Relaxed structures from a DFT study of gaseous AsMe2Ph; name: dimethyl(phenyl)arsine

They can include metastable forms and fragments. An ion may have rearranged or come apart. Learned potentials proposed many of the starting structures.

The neutral form of AsMe2Ph (1 As, 8 C and 11 H atoms, singlet), relaxed in ωB97X-D3(BJ):
20
pbc="F F F"
As -1.204 0.711 1.308
C -2.232 -0.946 1.151
H -2.283 -1.301 0.111
H -3.253 -0.768 1.52
H -1.765 -1.723 1.774
C -2.085 1.687 -0.142
H -3.1 1.963 0.179
H -1.522 2.607 -0.354
H -2.15 1.085 -1.06
C 0.359 -0.467 -0.913
C 1.536 -0.85 -1.557
C 2.773 -0.621 -0.946
C 2.825 -0.011 0.307
C 1.642 0.37 0.948
C 0.398 0.147 0.346
H -0.602 -0.652 -1.404
H 1.491 -1.328 -2.539
H 3.697 -0.921 -1.45
H 3.79 0.17 0.79
H 1.686 0.848 1.932

The cation of AsMe2Ph (1 As, 8 C and 11 H atoms, charge +1, doublet), relaxed in ωB97X-D3(BJ):
20
pbc="F F F"
As 0.465 -0.839 1.327
C -1.072 -1.857 1.846
H -0.909 -2.248 2.859
H -1.95 -1.192 1.832
H -1.22 -2.693 1.15
C 0.859 0.49 2.65
H 1.808 0.988 2.411
H 0.038 1.224 2.66
H 0.94 -0.003 3.627
C -0.558 -0.727 -1.325
C -0.705 -0.162 -2.587
C -0.033 1.024 -2.905
C 0.791 1.654 -1.964
C 0.948 1.1 -0.699
C 0.253 -0.081 -0.371
H -1.078 -1.658 -1.084
H -1.342 -0.648 -3.33
H -0.149 1.461 -3.901
H 1.314 2.577 -2.224
H 1.599 1.591 0.03

The neutral form of AsMePh (1 As, 7 C and 8 H atoms, doublet), relaxed in ωB97X-D3(BJ):
16
pbc="F F F"
As 1.148 1.378 -1.589
C 0.311 2.943 -0.769
H 0.598 3.035 0.289
H 0.649 3.84 -1.306
H -0.786 2.885 -0.836
C 0.787 -1.331 -0.793
C 0.3 -2.408 -0.055
C -0.585 -2.186 1.005
C -0.977 -0.882 1.318
C -0.489 0.197 0.579
C 0.401 -0.011 -0.49
H 1.48 -1.511 -1.621
H 0.611 -3.426 -0.306
H -0.969 -3.029 1.586
H -1.669 -0.703 2.146
H -0.809 1.208 0.841

The cation of AsMePh (1 As, 7 C and 8 H atoms, charge +1, singlet), relaxed in ωB97X-D3(BJ):
16
pbc="F F F"
As 0.823 1.81 -1.154
C -0.212 3.053 -0.12
H 0.045 2.961 0.947
H -0.004 4.074 -0.465
H -1.286 2.834 -0.24
C 1.01 -0.941 -1.039
C 0.748 -2.226 -0.587
C -0.157 -2.41 0.465
C -0.806 -1.32 1.075
C -0.552 -0.035 0.635
C 0.364 0.176 -0.435
H 1.715 -0.782 -1.862
H 1.241 -3.086 -1.047
H -0.365 -3.423 0.823
H -1.507 -1.494 1.895
H -1.056 0.809 1.11

The anion of AsMePh (1 As, 7 C and 8 H atoms, charge -1, singlet), relaxed in ωB97X-D3(BJ):
16
pbc="F F F"
As 0.066 2.37 -0.558
C 1.207 1.853 -2.104
H 0.692 1.178 -2.809
H 1.456 2.78 -2.649
H 2.155 1.379 -1.796
C 0.319 -0.59 -0.34
C 0.069 -1.827 0.261
C -0.718 -1.926 1.412
C -1.252 -0.742 1.95
C -1.005 0.487 1.35
C -0.209 0.618 0.179
H 0.941 -0.562 -1.239
H 0.502 -2.733 -0.182
H -0.913 -2.896 1.882
H -1.873 -0.785 2.853
H -1.436 1.394 1.791
